Relaxed structures from a DFT study of interstitial Ti inside the layer in free-standing monolayer InSe

They can include metastable forms and reference structures, such as a clean host or a free molecule. Learned potentials proposed many of the starting structures, and made any amorphous part.

A slab (In72Se72Ti, net moment 2 μB), relaxed in r2SCAN+rVV10:
145
Lattice="24.0428 0 0 -12.0214 20.8217 0 0 0 21" pbc="T T F"
In 2.019 1.171 6.835
Se 9.963 19.632 8.713
Se 8.014 2.309 8.797
Se 12.02 2.311 8.788
Se 16.025 2.31 8.784
Se 20.039 2.313 8.798
Se 0.012 2.362 8.778
Se -2.01 5.795 8.792
Se 2.008 5.771 8.813
Se 6.007 5.787 8.797
Se 10.016 5.783 8.789
Se 14.023 5.782 8.786
Se 18.029 5.784 8.784
Se 4.005 9.248 8.796
Se -4.011 9.257 8.785
Se 0 9.252 8.793
Se 8.011 9.255 8.788
Se 12.019 9.253 8.786
Se 16.026 9.253 8.786
Se -6.011 12.721 8.786
Se -2.004 12.725 8.788
Se 2.002 12.723 8.79
Se 6.008 12.721 8.789
Se 10.013 12.723 8.785
Se 14.024 12.722 8.785
Se -8.01 16.184 8.794
Se -4.01 16.197 8.794
Se -0.002 16.195 8.79
Se 4.007 16.195 8.789
Se 8.016 16.188 8.792
Se 12.023 16.197 8.8
Se -9.971 19.651 8.773
Se -6.021 19.675 8.814
Se -2.011 19.667 8.796
Se 1.999 19.664 8.789
Se 6.006 19.67 8.792
Se 3.987 2.302 8.906
Ti 11.981 20.798 9.7
In 6.07 3.505 10.102
In 10.029 3.472 10.068
In 14.027 3.469 10.063
In 18.026 3.469 10.061
In 22.002 3.498 10.101
In -0.007 6.943 10.076
In 4.004 6.946 10.085
In 8.021 6.95 10.068
In 12.024 6.942 10.063
In 16.027 6.94 10.062
In 20.025 6.948 10.066
In -2.008 10.411 10.064
In 2.002 10.413 10.069
In 6.009 10.413 10.068
In 10.018 10.414 10.064
In 14.023 10.41 10.062
In 18.029 10.41 10.064
In -4.009 13.878 10.064
In -0.001 13.881 10.065
In 4.007 13.883 10.065
In 8.011 13.883 10.068
In 12.017 13.876 10.063
In 16.029 13.869 10.067
In -6.012 17.344 10.077
In -2.003 17.349 10.069
In 14.029 17.308 10.102
In 2.005 17.351 10.065
In 6.015 17.354 10.064
In 10.013 17.37 10.077
In -4.006 20.816 10.085
In 0.001 20.819 10.068
In 4.007 20.819 10.067
In 8.029 20.808 10.076
In 1.963 3.508 10.178
In -8.006 20.767 10.177
In 12.007 20.811 12.555
In 14.028 3.468 12.848
In 18.035 3.465 12.844
In 12.023 6.942 12.848
In 16.029 6.939 12.847
In -2.009 10.41 12.849
In 10.017 10.415 12.849
In 14.024 10.412 12.848
In 18.029 10.409 12.849
In -4.01 13.877 12.849
In 12.018 13.886 12.846
In 2.004 17.351 12.85
In -1.963 3.443 12.895
In 5.997 3.463 12.888
In 10.02 3.47 12.853
In -0.004 6.94 12.864
In 3.996 6.939 12.87
In 8.015 6.943 12.853
In 20.034 6.935 12.85
In 2.001 10.413 12.854
In 6.009 10.414 12.853
In -0.002 13.88 12.85
In 4.007 13.882 12.85
In 8.015 13.889 12.851
In 16.022 13.883 12.852
In -6.014 17.349 12.865
In -2.004 17.349 12.854
In -10.022 17.401 12.896
In 6.012 17.352 12.85
In 10.007 17.397 12.866
In -4.015 20.814 12.869
In 0.002 20.819 12.852
In 4.014 20.819 12.851
In 8.049 20.79 12.865
In 1.944 3.455 12.959
In -8.058 20.777 12.958
Se 8.018 2.312 14.133
Se 12.022 2.313 14.125
Se 16.028 2.313 14.123
Se 20.03 2.306 14.111
Se -2.008 5.785 14.13
Se 6.011 5.787 14.133
Se 10.018 5.784 14.124
Se 14.024 5.782 14.121
Se 18.029 5.78 14.122
Se -4.01 9.252 14.123
Se -0.005 9.259 14.126
Se 4.006 9.258 14.13
Se 8.014 9.255 14.125
Se 12.02 9.254 14.122
Se 16.026 9.252 14.122
Se -6.014 12.723 14.123
Se -2.006 12.723 14.123
Se 2.002 12.726 14.126
Se 6.01 12.725 14.125
Se 10.017 12.724 14.124
Se 14.02 12.723 14.123
Se -8.015 16.19 14.131
Se -4.005 16.188 14.127
Se 0 16.193 14.126
Se 4.005 16.194 14.124
Se 8.01 16.194 14.127
Se 12.012 16.193 14.113
Se -2.001 19.662 14.129
Se 2.004 19.664 14.125
Se 6.008 19.662 14.126
Se 10.058 19.689 14.126
Se -0.02 2.238 14.156
Se 4.004 2.312 14.157
Se 1.997 5.805 14.165
Se -5.996 19.649 14.164
Se -10.093 19.686 14.16

A slab (In72Se72Ti, net moment 2 μB), relaxed in HSE06:
145
Lattice="24.2335 0 0 -12.1167 20.9868 0 0 0 21" pbc="T T F"
In 2.056 1.196 6.808
Se 10.02 19.774 8.745
Se 8.083 2.328 8.835
Se 12.119 2.329 8.831
Se 16.153 2.327 8.826
Se 20.198 2.325 8.842
Se 0.028 2.391 8.796
Se -2.024 5.841 8.832
Se 6.058 5.836 8.834
Se 10.099 5.83 8.83
Se 14.136 5.828 8.828
Se 18.173 5.83 8.823
Se -4.041 9.331 8.825
Se 0.001 9.327 8.833
Se 4.038 9.324 8.838
Se 8.077 9.331 8.831
Se 12.116 9.328 8.828
Se 16.155 9.327 8.827
Se -6.056 12.823 8.826
Se -2.02 12.825 8.83
Se 2.018 12.823 8.834
Se 6.054 12.821 8.833
Se 10.093 12.825 8.828
Se 14.136 12.823 8.824
Se -8.071 16.314 8.835
Se -4.039 16.324 8.834
Se -0.002 16.323 8.834
Se 4.034 16.32 8.833
Se 8.072 16.31 8.838
Se 12.113 16.328 8.845
Se -10.031 19.814 8.793
Se -2.023 19.822 8.839
Se 2.014 19.819 8.833
Se 6.045 19.821 8.838
Se 4.02 2.32 8.945
Se 2.027 5.822 8.859
Se -6.061 19.83 8.86
Ti 12.072 20.959 9.744
In 6.122 3.534 10.115
In 10.112 3.501 10.087
In 14.142 3.497 10.084
In 18.171 3.497 10.08
In 22.188 3.517 10.103
In -0.006 7.001 10.095
In 4.041 7.004 10.105
In 8.088 7.006 10.087
In 12.122 6.998 10.083
In 16.157 6.995 10.081
In 20.184 7.002 10.082
In -6.06 10.493 10.083
In -2.022 10.494 10.084
In 2.018 10.495 10.09
In 6.058 10.496 10.091
In 10.1 10.498 10.085
In 14.136 10.494 10.082
In -4.04 13.988 10.085
In -0.001 13.991 10.087
In 4.038 13.992 10.089
In 8.073 13.989 10.092
In 12.114 13.987 10.082
In 16.156 13.979 10.085
In -6.056 17.48 10.097
In -2.019 17.486 10.091
In 2.02 17.488 10.089
In 6.058 17.488 10.088
In 10.082 17.513 10.095
In 14.14 17.459 10.106
In -4.031 20.984 10.105
In 0.002 20.984 10.091
In 4.036 20.983 10.09
In 8.092 20.961 10.093
In 1.978 3.534 10.192
In -8.069 20.931 10.191
In 12.098 20.973 12.636
In -1.97 3.466 12.917
In 6.049 3.492 12.916
In 10.102 3.498 12.886
In 14.142 3.496 12.883
In 18.18 3.493 12.877
In -0.002 6.997 12.896
In 4.033 6.996 12.902
In 8.081 6.998 12.886
In 12.12 6.997 12.882
In 16.158 6.994 12.88
In 20.192 6.991 12.881
In -6.059 10.493 12.882
In -2.023 10.493 12.883
In 2.018 10.495 12.889
In 6.058 10.497 12.889
In 10.099 10.499 12.884
In 14.136 10.496 12.881
In -4.041 13.988 12.884
In -0.001 13.99 12.887
In 4.039 13.992 12.888
In 8.078 13.996 12.889
In 12.115 13.997 12.879
In 16.151 13.991 12.883
In -10.099 17.549 12.919
In -6.058 17.486 12.898
In -2.019 17.486 12.89
In 2.021 17.489 12.888
In 6.059 17.489 12.888
In 10.084 17.539 12.9
In 8.115 20.949 12.898
In -4.041 20.981 12.903
In 0.003 20.984 12.889
In 4.044 20.984 12.888
In 1.959 3.483 12.987
In -8.121 20.94 12.987
Se 8.082 2.333 14.144
Se 12.119 2.333 14.137
Se 16.159 2.333 14.136
Se 20.197 2.325 14.112
Se -2.023 5.827 14.131
Se 6.061 5.832 14.144
Se 10.099 5.831 14.136
Se 14.137 5.829 14.134
Se 18.174 5.826 14.133
Se -4.041 9.325 14.134
Se -0.004 9.332 14.14
Se 4.039 9.331 14.144
Se 8.079 9.328 14.138
Se 12.117 9.327 14.135
Se 16.155 9.326 14.133
Se -6.061 12.824 14.135
Se -2.022 12.823 14.137
Se 2.018 12.825 14.141
Se 6.057 12.824 14.142
Se 10.1 12.826 14.138
Se 14.133 12.825 14.135
Se -8.082 16.321 14.132
Se -4.036 16.317 14.142
Se 0 16.321 14.141
Se 4.035 16.321 14.141
Se 8.074 16.321 14.14
Se 12.113 16.328 14.114
Se -2.016 19.819 14.145
Se 2.019 19.82 14.142
Se 6.055 19.819 14.139
Se -0.017 2.277 14.188
Se 4.038 2.331 14.158
Se 2.016 5.851 14.17
Se -10.152 19.834 14.192
Se -6.042 19.807 14.171
Se 10.119 19.833 14.167

A slab (In72Se72Ti, charge +2, net moment 2 μB), relaxed in HSE06:
145
Lattice="24.2335 0 0 -12.1167 20.9868 0 0 0 21" pbc="T T F"
Se 4.059 2.343 7.833
Se 8.085 2.333 7.831
Se 12.11 2.333 7.831
Se 16.137 2.343 7.833
Se 0.028 2.394 7.837
Se 20.167 2.394 7.837
Se -2.019 5.831 7.85
Se 6.063 5.835 7.831
Se 10.098 5.83 7.83
Se 14.133 5.835 7.831
Se 2.029 5.853 7.828
Se 18.166 5.853 7.828
Se -4.037 9.33 7.836
Se -0.001 9.33 7.836
Se 4.035 9.33 7.829
Se 8.075 9.321 7.831
Se 12.12 9.321 7.831
Se 16.16 9.33 7.829
Se -6.055 12.825 7.836
Se -2.019 12.825 7.835
Se 2.016 12.825 7.836
Se 6.043 12.806 7.828
Se 10.098 12.803 7.833
Se 14.152 12.806 7.829
Se -4.037 16.32 7.836
Se -0.001 16.32 7.836
Se 4.038 16.322 7.85
Se 8.039 16.268 7.837
Se 12.156 16.268 7.837
Se -10.029 19.815 7.837
Se -6.033 19.817 7.828
Se -2.019 19.816 7.829
Se 1.995 19.817 7.828
Se 5.991 19.814 7.836
Se -8.076 16.322 7.85
Se 10.098 19.821 7.989
In 0.177 0.103 9.013
In 20.018 0.102 9.013
In 10.098 17.284 9.013
In 4.126 0.03 9.096
In 8.101 0.008 9.092
In 12.095 0.008 9.092
In 16.069 0.03 9.096
In -2.019 3.527 9.105
In 6.09 3.516 9.092
In 10.098 3.506 9.091
In 14.105 3.516 9.092
In 2.089 3.558 9.096
In 18.106 3.558 9.097
In -4.049 7.014 9.096
In 0.01 7.014 9.096
In 4.058 7.011 9.092
In 8.085 6.992 9.091
In 12.11 6.992 9.091
In 16.138 7.011 9.092
In -6.057 10.494 9.093
In -2.019 10.499 9.095
In 2.019 10.494 9.093
In 6.055 10.47 9.092
In 10.098 10.457 9.092
In 14.141 10.47 9.092
In 8.061 13.901 9.097
In 12.134 13.901 9.096
In -8.067 13.973 9.096
In -4.034 13.988 9.095
In -0.005 13.988 9.095
In 4.029 13.973 9.096
In -10.072 17.475 9.105
In -6.037 17.489 9.096
In -2.019 17.488 9.093
In 1.999 17.489 9.096
In 6.033 17.474 9.106
Ti 10.098 19.821 10.605
In 4.138 0.034 11.897
In 8.104 0.009 11.894
In 12.092 0.009 11.894
In 16.057 0.033 11.897
In -2.019 3.531 11.897
In 6.093 3.518 11.895
In 10.098 3.506 11.893
In 14.102 3.518 11.895
In 2.098 3.567 11.897
In 18.097 3.567 11.897
In -4.049 7.016 11.896
In 0.011 7.016 11.896
In 4.06 7.013 11.894
In 8.085 6.991 11.893
In 12.11 6.991 11.893
In 16.135 7.013 11.894
In -6.057 10.494 11.895
In -2.019 10.5 11.895
In 2.019 10.494 11.895
In 6.054 10.467 11.894
In 10.098 10.454 11.895
In 14.141 10.467 11.894
In 8.058 13.889 11.897
In 12.138 13.889 11.897
In -8.065 13.972 11.896
In -4.033 13.988 11.895
In -0.005 13.988 11.895
In 4.027 13.972 11.896
In -10.068 17.472 11.897
In -6.035 17.488 11.896
In -2.019 17.488 11.895
In 1.997 17.488 11.896
In 6.03 17.472 11.897
In 0.225 0.129 11.992
In 19.97 0.13 11.991
In 10.097 17.23 11.992
Se -2.019 5.837 13.147
Se -8.071 16.319 13.147
Se 4.033 16.319 13.147
Se 10.098 19.82 13.087
Se 4.065 2.347 13.16
Se 8.087 2.333 13.155
Se 12.108 2.333 13.155
Se 16.13 2.347 13.161
Se 0.038 2.411 13.171
Se 20.157 2.411 13.171
Se 6.065 5.837 13.155
Se 10.098 5.83 13.154
Se 14.131 5.837 13.155
Se 2.033 5.86 13.164
Se 18.162 5.86 13.164
Se -4.037 9.332 13.154
Se -0.001 9.332 13.154
Se 4.035 9.33 13.159
Se 8.075 9.319 13.155
Se 12.12 9.319 13.155
Se 16.16 9.33 13.159
Se -6.053 12.824 13.155
Se -2.019 12.825 13.155
Se 2.015 12.824 13.154
Se 6.039 12.798 13.164
Se 10.098 12.796 13.161
Se 14.156 12.798 13.164
Se -4.035 16.319 13.155
Se -0.003 16.319 13.154
Se 8.029 16.251 13.172
Se 12.166 16.251 13.172
Se -10.009 19.814 13.172
Se -6.025 19.817 13.164
Se -2.019 19.816 13.159
Se 1.987 19.817 13.164
Se 5.971 19.815 13.171

A slab (In72Se72Ti, charge +1, net moment 3 μB), relaxed in HSE06:
145
Lattice="24.2335 0 0 -12.1167 20.9868 0 0 0 21" pbc="T T F"
Se 4.044 2.341 7.847
Se 8.081 2.331 7.841
Se 12.115 2.331 7.84
Se 16.152 2.34 7.846
Se 0.02 2.41 7.812
Se 20.177 2.406 7.812
Se 6.059 5.83 7.84
Se 10.098 5.823 7.839
Se 14.137 5.829 7.84
Se 2.028 5.858 7.835
Se 18.169 5.858 7.835
Se -4.038 9.342 7.842
Se 0 9.343 7.842
Se 4.034 9.328 7.836
Se 8.074 9.312 7.838
Se 12.121 9.312 7.838
Se 16.163 9.328 7.835
Se -6.057 12.833 7.841
Se -2.019 12.835 7.841
Se 2.02 12.833 7.842
Se 6.041 12.794 7.839
Se 14.155 12.794 7.838
Se 8.021 16.224 7.76
Se 12.173 16.224 7.76
Se -4.041 16.327 7.843
Se 0.004 16.327 7.844
Se -10.064 19.824 7.843
Se -6.044 19.822 7.833
Se -2.019 19.82 7.84
Se 2.005 19.822 7.834
Se 6.027 19.824 7.844
Se -2.019 5.849 7.855
Se 10.098 12.791 7.853
Se -8.094 16.334 7.865
Se 4.057 16.334 7.866
Se 10.098 19.902 7.947
In 10.097 17.234 8.954
In 4.088 0.014 9.099
In 8.089 0.003 9.098
In 12.107 0.003 9.098
In 16.108 0.014 9.098
In 0.145 0.13 9.063
In 20.048 0.128 9.07
In -2.019 3.525 9.099
In 2.053 3.548 9.098
In 6.074 3.505 9.099
In 10.098 3.497 9.098
In 14.122 3.505 9.098
In 18.144 3.547 9.096
In -4.047 7.02 9.1
In 0.01 7.02 9.099
In 4.051 7.007 9.099
In 8.081 6.983 9.098
In 12.115 6.983 9.098
In 16.145 7.007 9.098
In 10.098 10.449 9.099
In -6.06 10.502 9.098
In -2.019 10.508 9.099
In 2.022 10.502 9.098
In 6.054 10.464 9.1
In 14.142 10.464 9.098
In 8.057 13.918 9.096
In 12.139 13.917 9.096
In -8.074 13.987 9.099
In -4.037 13.997 9.098
In -0.001 13.997 9.099
In 4.036 13.987 9.1
In -6.053 17.495 9.099
In -2.019 17.49 9.098
In 2.016 17.494 9.1
In 6.097 17.481 9.102
In 14.1 17.481 9.101
Ti 10.098 19.52 10.506
In 4.088 0.014 11.899
In 8.089 0.003 11.898
In 12.107 0.003 11.899
In 16.108 0.014 11.898
In 0.145 0.128 11.934
In 20.053 0.13 11.942
In -2.018 3.526 11.899
In 2.054 3.548 11.901
In 6.074 3.505 11.899
In 10.098 3.497 11.898
In 14.122 3.505 11.898
In 18.143 3.549 11.898
In -4.047 7.02 11.898
In 0.01 7.02 11.898
In 4.051 7.007 11.899
In 8.081 6.983 11.899
In 12.115 6.983 11.898
In 16.145 7.007 11.898
In 10.098 10.449 11.898
In -6.06 10.502 11.899
In -2.019 10.508 11.898
In 2.022 10.502 11.899
In 6.054 10.464 11.898
In 14.142 10.464 11.897
In 8.057 13.918 11.903
In 12.139 13.918 11.902
In -8.074 13.987 11.897
In -4.037 13.996 11.898
In -0.001 13.997 11.899
In 4.036 13.987 11.898
In -6.053 17.495 11.897
In -2.019 17.49 11.899
In 2.015 17.495 11.898
In 6.097 17.481 11.899
In 14.1 17.481 11.898
In 10.1 17.235 12.049
Se -2.018 5.849 13.143
Se 10.098 12.79 13.145
Se -8.093 16.334 13.132
Se 4.056 16.334 13.133
Se 10.098 19.904 13.061
Se 4.045 2.341 13.152
Se 8.081 2.331 13.156
Se 12.115 2.331 13.156
Se 16.152 2.341 13.151
Se 0.021 2.409 13.186
Se 20.175 2.412 13.187
Se 6.059 5.83 13.157
Se 10.098 5.823 13.157
Se 14.137 5.83 13.157
Se 2.028 5.859 13.163
Se 18.168 5.859 13.162
Se -4.038 9.343 13.155
Se 0 9.343 13.155
Se 4.034 9.328 13.161
Se 8.075 9.311 13.159
Se 12.122 9.311 13.159
Se 16.162 9.328 13.161
Se -6.057 12.833 13.155
Se -2.019 12.835 13.156
Se 2.02 12.833 13.156
Se 6.041 12.794 13.159
Se 14.155 12.794 13.158
Se 8.023 16.223 13.24
Se 12.176 16.222 13.24
Se -4.041 16.327 13.154
Se 0.004 16.328 13.154
Se -10.063 19.824 13.156
Se -6.043 19.822 13.163
Se -2.019 19.82 13.157
Se 2.006 19.822 13.164
Se 6.026 19.825 13.156

A slab (In72Se72Ti, charge +1, net moment 3 μB), relaxed in HSE06:
145
Lattice="24.2335 0 0 -12.1167 20.9868 0 0 0 21" pbc="T T F"
Se 10.114 19.809 7.739
Se 4.055 2.349 7.847
Se 8.086 2.334 7.845
Se 12.117 2.331 7.846
Se 16.147 2.337 7.841
Se 0.029 2.424 7.795
Se 6.062 5.837 7.844
Se 10.1 5.828 7.845
Se 14.137 5.83 7.846
Se 18.172 5.838 7.845
Se 2.028 5.856 7.847
Se -4.042 9.333 7.849
Se -0.005 9.333 7.849
Se 4.032 9.33 7.842
Se 8.074 9.32 7.844
Se 12.119 9.319 7.845
Se 16.159 9.324 7.845
Se -6.063 12.829 7.847
Se -2.026 12.828 7.848
Se 2.011 12.826 7.848
Se 6.039 12.804 7.844
Se 10.091 12.803 7.844
Se 14.144 12.806 7.839
Se -4.045 16.324 7.847
Se -0.006 16.323 7.848
Se 8.013 16.252 7.795
Se 12.136 16.267 7.834
Se -10.039 19.833 7.833
Se -6.038 19.824 7.839
Se -2.015 19.82 7.844
Se 2.011 19.82 7.842
Se 20.182 2.359 7.856
Se -2.023 5.836 7.86
Se -8.093 16.332 7.862
Se 4.031 16.323 7.856
Se 6.029 19.82 7.856
In 20.171 0.014 9.014
In 0.096 0.111 8.96
In 10.05 17.353 8.96
In 4.099 0.026 9.103
In 8.096 0.006 9.102
In 12.111 0.003 9.103
In 16.116 0.018 9.104
In -2.015 3.511 9.107
In 2.062 3.544 9.103
In 6.083 3.513 9.103
In 10.102 3.501 9.103
In 14.125 3.504 9.103
In 18.141 3.523 9.106
In -4.048 7.008 9.107
In 0.001 7.011 9.107
In 4.054 7.01 9.105
In 8.085 6.992 9.103
In 12.117 6.99 9.103
In 16.15 6.999 9.104
In -6.061 10.497 9.104
In -2.024 10.5 9.106
In 2.016 10.495 9.105
In 6.053 10.474 9.103
In 10.096 10.465 9.102
In 14.14 10.475 9.102
In 8.059 13.93 9.1
In 12.124 13.926 9.102
In -4.042 13.993 9.104
In -0.008 13.992 9.104
In 4.027 13.983 9.104
In 16.153 13.984 9.102
In -6.053 17.495 9.102
In -2.025 17.49 9.103
In 2.004 17.491 9.104
In 6.048 17.478 9.104
In 14.125 17.496 9.101
Ti 10.224 19.752 10.499
In 4.098 0.026 11.9
In 8.096 0.007 11.903
In 12.111 0.003 11.904
In 16.116 0.018 11.902
In -2.015 3.512 11.903
In 2.062 3.545 11.905
In 6.083 3.513 11.903
In 10.103 3.501 11.903
In 14.126 3.504 11.904
In 18.141 3.522 11.903
In -4.048 7.008 11.906
In 0.001 7.011 11.906
In 4.054 7.01 11.904
In 8.085 6.992 11.903
In 12.117 6.989 11.903
In 16.15 6.999 11.905
In -6.062 10.497 11.905
In -2.024 10.5 11.905
In 2.016 10.496 11.905
In 6.053 10.474 11.903
In 10.096 10.465 11.902
In 14.139 10.475 11.903
In 8.059 13.93 11.902
In 12.123 13.926 11.899
In -4.042 13.993 11.903
In -0.008 13.992 11.904
In 4.027 13.983 11.903
In 16.153 13.984 11.901
In -6.053 17.495 11.901
In -2.024 17.49 11.903
In 2.004 17.491 11.903
In 6.048 17.478 11.9
In 14.125 17.496 11.899
In 20.173 0.013 11.987
In 0.094 0.114 12.042
In 10.047 17.352 12.039
Se -8.094 16.332 13.14
Se 6.031 19.819 13.147
Se 4.056 2.348 13.159
Se 8.086 2.334 13.161
Se 12.117 2.331 13.161
Se 16.147 2.336 13.166
Se 0.03 2.424 13.214
Se 20.182 2.356 13.15
Se -2.023 5.836 13.153
Se 6.064 5.836 13.163
Se 10.1 5.828 13.161
Se 14.136 5.83 13.161
Se 18.171 5.837 13.166
Se 2.029 5.856 13.163
Se -4.043 9.333 13.162
Se -0.005 9.334 13.162
Se 4.034 9.331 13.166
Se 8.075 9.32 13.162
Se 12.118 9.32 13.16
Se 16.158 9.325 13.163
Se -6.064 12.831 13.159
Se -2.026 12.829 13.161
Se 2.012 12.827 13.16
Se 6.041 12.805 13.161
Se 10.091 12.803 13.158
Se 14.143 12.807 13.164
Se -4.046 16.326 13.159
Se -0.006 16.324 13.159
Se 4.032 16.323 13.15
Se 8.013 16.251 13.208
Se 12.134 16.269 13.164
Se -10.041 19.833 13.167
Se -6.039 19.824 13.164
Se -2.016 19.82 13.162
Se 2.011 19.82 13.164
Se 10.117 19.806 13.261

A slab (In72Se72Ti, net moment 2 μB), relaxed in HSE06:
145
Lattice="24.2335 0 0 -12.1167 20.9868 0 0 0 21" pbc="T T F"
Se 20.181 2.499 7.424
Se 5.889 19.731 7.383
Se 18.155 5.908 7.544
Se 8.051 2.338 7.63
Se 12.082 2.34 7.574
Se 16.13 2.34 7.569
Se -1.998 5.823 7.646
Se 10.072 5.847 7.612
Se 14.112 5.861 7.568
Se -4.023 9.342 7.613
Se 12.1 9.36 7.621
Se 16.145 9.376 7.59
Se -6.053 12.842 7.636
Se -2.006 12.823 7.634
Se 2.04 12.817 7.65
Se 14.128 12.869 7.648
Se -0.001 16.308 7.621
Se 4.05 16.306 7.649
Se -2.042 19.81 7.6
Se 1.959 19.804 7.559
Se 4.024 2.31 7.716
Se 2.022 5.809 7.676
Se 6.044 5.826 7.664
Se 0.019 9.316 7.653
Se 4.051 9.326 7.673
Se 8.073 9.344 7.654
Se 6.092 12.85 7.684
Se 10.098 12.862 7.686
Se -8.1 16.347 7.732
Se -4.045 16.322 7.651
Se -6.075 19.809 7.677
Se 8.163 16.38 7.79
Se 0.018 2.203 7.855
Se 12.093 16.402 7.857
Se -10.168 19.841 7.876
Se 10.096 19.926 7.969
In 19.913 0.132 8.529
In 12.091 0.008 8.833
In 14.104 3.521 8.808
In 18.153 3.563 8.77
In 16.131 7.035 8.819
In 20.188 7.002 8.849
In 3.996 20.967 8.784
In 8.082 0.003 8.877
In 6.052 3.496 8.924
In 10.082 3.51 8.857
In 22.189 3.475 8.88
In 0.006 6.99 8.919
In 4.034 6.992 8.928
In 8.068 7.005 8.896
In 12.101 7.014 8.85
In -6.054 10.498 8.862
In -2.007 10.491 8.887
In 2.026 10.492 8.915
In 6.066 10.507 8.923
In 10.092 10.513 8.907
In 14.128 10.52 8.867
In -8.07 13.984 8.922
In -4.025 13.986 8.894
In 0.013 13.984 8.89
In 4.048 13.986 8.919
In -6.043 17.485 8.945
In -2.013 17.489 8.878
In 2.013 17.495 8.858
In 6.05 17.532 8.874
In 2.019 3.501 8.971
In 8.093 14.012 8.976
In 12.122 13.997 8.958
In -8.061 20.973 8.98
In -10.07 17.502 9.077
In 10.092 17.577 9.164
In 0.102 0.03 9.441
In 19.5 0.388 11.268
In 10.062 20.766 11.498
In 12.116 0.014 11.631
In 14.091 3.526 11.603
In 18.085 3.636 11.574
In 12.101 7.005 11.649
In 16.122 7.033 11.617
In 3.954 20.98 11.597
In 8.16 0.005 11.67
In 6.065 3.5 11.723
In 10.09 3.513 11.656
In 22.138 3.5 11.681
In 0.001 6.981 11.718
In 4.03 6.99 11.729
In 8.07 7.001 11.695
In 20.183 7.005 11.65
In -6.038 10.473 11.662
In -1.999 10.485 11.685
In 2.029 10.494 11.714
In 6.064 10.504 11.723
In 10.092 10.493 11.707
In 14.149 10.473 11.665
In -8.025 13.93 11.718
In 12.179 13.89 11.745
In -3.999 13.971 11.693
In 0.027 13.984 11.688
In 4.06 13.999 11.716
In -5.993 17.464 11.745
In -1.979 17.485 11.678
In 2.034 17.497 11.658
In 6.094 17.55 11.68
In 2.025 3.488 11.766
In 8.102 14.011 11.774
In -7.912 20.968 11.772
In -10.003 17.42 11.874
In 10.261 17.435 11.999
Ti -11.544 20.866 12.459
Se 16.122 2.352 12.81
Se 8.105 2.332 12.94
Se 12.114 2.342 12.891
Se 20.025 2.43 12.889
Se -2.055 5.833 12.933
Se 10.101 5.834 12.924
Se 14.127 5.839 12.882
Se 18.125 5.903 12.902
Se -4.025 9.318 12.924
Se 12.126 9.319 12.926
Se 16.165 9.323 12.915
Se -1.982 12.81 12.946
Se 0.038 16.32 12.93
Se 4.068 16.361 12.916
Se -1.96 19.818 12.931
Se 1.989 19.83 12.911
Se 5.995 19.891 12.913
Se -0.063 2.333 12.958
Se 4.064 2.326 13.013
Se 2.014 5.831 13.003
Se 6.065 5.834 12.97
Se 0.007 9.321 12.958
Se 4.045 9.329 12.972
Se 8.081 9.322 12.965
Se 14.204 12.747 12.986
Se -5.997 12.775 12.952
Se 2.038 12.83 12.962
Se 6.065 12.832 12.991
Se 10.113 12.801 13.001
Se -7.946 16.216 13.023
Se -3.96 16.294 12.96
Se 8.06 16.358 13.025
Se -5.887 19.804 12.992
Se 12.262 16.133 13.103
Se -9.577 19.614 13.321
Se 10.886 19.46 13.617
